Crystal record: PbGeTeS5O (P1)

PbGeTeS5O was built from PbGeTeO6 (P312; itself a constructed crystal) by replacing 83.3% of the O by S in an ordered pattern.

Our DFT code relaxed the cell in r2SCAN, with our DFT code's soft PAW datasets, plane waves to 500 eV, Gaussian smearing of 0.02 eV. That geometry also served for the hybrid HSE06 (VASP). A copy was also relaxed with PBEsol (our DFT code).

Computing times, on virtual CPUs of a shared AMD EPYC server
Method | k-points | One run
r2SCAN (our DFT code) | 6×6×5 | 2.4 min on 1 CPU
PBEsol (our DFT code) | 6×6×5 | 1.8 min on 1 CPU
TPSS (VASP) | 6×6×5 | not given
HSE06 (VASP) | 3×3×3 | not given
One run is the wall time to compute the 9-atom cell from scratch, at fixed geometry with those k-points, plus any analysis of its bands, orbitals and charges, which differs between methods.

Spin-orbit coupling is left out of the properties listed below, though the crystal holds Pb and Te. The formation energy's elemental references include the S8 molecule.

The crystal is triclinic (P1). Its primitive cell in extended XYZ format, in Å:
9
Lattice="6.2013 -0.0211 0.269 -3.1189 5.0744 -0.1109 0.2911 0.0297 6.3743" pbc="T T T"
S -0.855 1.751 4.383
S 2.085 3.398 4.553
S -0.797 4.98 4.58
S 1.451 2.043 1.64
S -1.568 3.11 1.498
O 0.769 5.07 2.161
Ge 0.212 3.466 3.115
Te 3.302 1.646 3.314
Pb 2.658 5.017 0.665

Property | Method and value
Band gap (eV) | r2SCAN gives 0.63, HSE06 gives 1.19, PBEsol gives 0.24
Formation energy (eV/atom) | r2SCAN gives −0.264, PBEsol gives −0.234
Volume per atom (Å³) | r2SCAN gives 22.20, PBEsol gives 21.55
Bulk modulus (GPa) | PBEsol gives 48
Harmonic-mean electron mass (m_e) | r2SCAN gives 0.787

In r2SCAN the gap is nearly direct; the valence edge is mainly S p; the conduction edge is mainly S p and Te s.

At 0 K, r2SCAN finds no imaginary vibration at the zone centre. Its r2SCAN energy of mixing from PbGeTeO6 and PbGeTeS6 in the P312 structure is +26 meV/atom.